Relaxed surfaces of ScMn2B (Cmcm)

Miller indices refer to the conventional cell with roughly a = 3.2 Å, b = 9.4 Å, c = 6.6 Å. A slab's termination, or an adsorbate's site, needn't be the most stable one. Unless it was free, the lattice is the bulk crystal's, which may come from another functional.

A (010) slab (8 B, 16 Mn and 8 Sc atoms, net moment 1 μB), relaxed in r2SCAN:
32
Lattice="3.3001 0 0 0 6.766 0 0 0 32.5888" pbc="T T F"
Sc 1.65 1.692 7.513
Mn 0 3.791 8.494
Mn 0 6.358 8.494
B 1.65 5.075 9.176
B 0 1.692 9.441
Mn 1.65 0.416 10.137
Mn 1.65 2.967 10.137
Sc 0 5.075 11.186
Sc 0 1.692 12.101
Mn 1.65 3.785 13.118
Mn 1.65 6.364 13.118
B 0 5.075 13.812
B 1.65 1.692 14.123
Mn 0 0.407 14.811
Mn 0 2.976 14.811
Sc 1.65 5.075 15.813
Sc 1.65 1.692 16.776
Mn 0 3.79 17.777
Mn 0 6.359 17.777
B 1.65 5.075 18.465
B 0 1.692 18.777
Mn 1.65 0.402 19.471
Mn 1.65 2.981 19.471
Sc 0 5.075 20.488
Sc 0 1.692 21.402
Mn 1.65 3.799 22.452
Mn 1.65 6.35 22.452
B 0 5.075 23.148
B 1.65 1.692 23.412
Mn 0 0.408 24.095
Mn 0 2.975 24.095
Sc 1.65 5.075 25.076

A (041) slab (20 B, 40 Mn and 20 Sc atoms), relaxed in r2SCAN:
80
Lattice="3.3001 0 0 0 28.625 0 0 0 25.052" pbc="T T F"
Mn 0 6.146 7.398
Mn 1.65 20.458 7.398
Mn 1.65 2.5 7.861
Mn 0 16.812 7.861
B 0 3.888 8.016
B 1.65 18.2 8.016
Sc 1.65 10.944 8.073
Sc 0 25.257 8.073
Mn 0 8.593 8.278
Sc 1.65 14.284 8.33
Mn 1.65 22.906 8.278
Sc 0 28.597 8.33
B 1.65 7.141 8.505
B 0 21.453 8.505
Mn 1.65 4.869 8.79
Mn 0 19.181 8.79
Mn 0 12.537 9.692
Mn 1.65 26.849 9.692
B 0 10.252 9.895
B 1.65 24.565 9.895
Mn 1.65 8.811 10.107
Mn 0 23.123 10.107
Sc 0 2.917 10.263
Sc 1.65 17.229 10.263
Sc 0 6.481 10.417
Sc 1.65 20.794 10.417
Mn 1.65 0.624 10.507
Mn 0 14.936 10.507
B 1.65 13.508 10.763
B 0 27.821 10.763
Mn 1.65 11.209 10.981
Mn 0 25.521 10.981
Mn 1.65 4.616 11.852
Mn 0 18.928 11.852
B 1.65 2.288 12.137
B 0 16.6 12.137
Mn 0 0.855 12.388
Sc 0 9.375 12.398
Mn 1.65 15.167 12.388
Sc 1.65 23.688 12.398
Mn 1.65 7.061 12.664
Sc 0 12.853 12.654
Mn 0 21.373 12.664
Sc 1.65 27.165 12.654
B 0 5.627 12.915
B 1.65 19.94 12.915
Mn 0 3.3 13.2
Mn 1.65 17.612 13.2
Mn 1.65 11.019 14.071
Mn 0 25.331 14.071
B 1.65 8.719 14.289
B 0 23.032 14.289
Mn 0 7.292 14.545
Mn 1.65 21.604 14.545
Sc 1.65 1.434 14.635
Sc 0 15.747 14.635
Sc 1.65 4.999 14.789
Sc 0 19.311 14.789
Mn 1.65 13.417 14.945
Mn 0 27.73 14.945
B 0 11.976 15.157
B 1.65 26.288 15.157
Mn 0 9.691 15.36
Mn 1.65 24.003 15.36
Mn 0 3.047 16.262
Mn 1.65 17.359 16.262
B 0 0.775 16.547
B 1.65 15.087 16.547
Sc 1.65 7.944 16.722
Sc 0 22.256 16.722
Mn 0 13.635 16.774
Mn 1.65 27.947 16.774
B 1.65 4.027 17.036
Sc 1.65 11.284 16.979
B 0 18.34 17.036
Sc 0 25.596 16.979
Mn 0 5.416 17.191
Mn 1.65 19.728 17.191
Mn 1.65 1.77 17.654
Mn 0 16.082 17.654
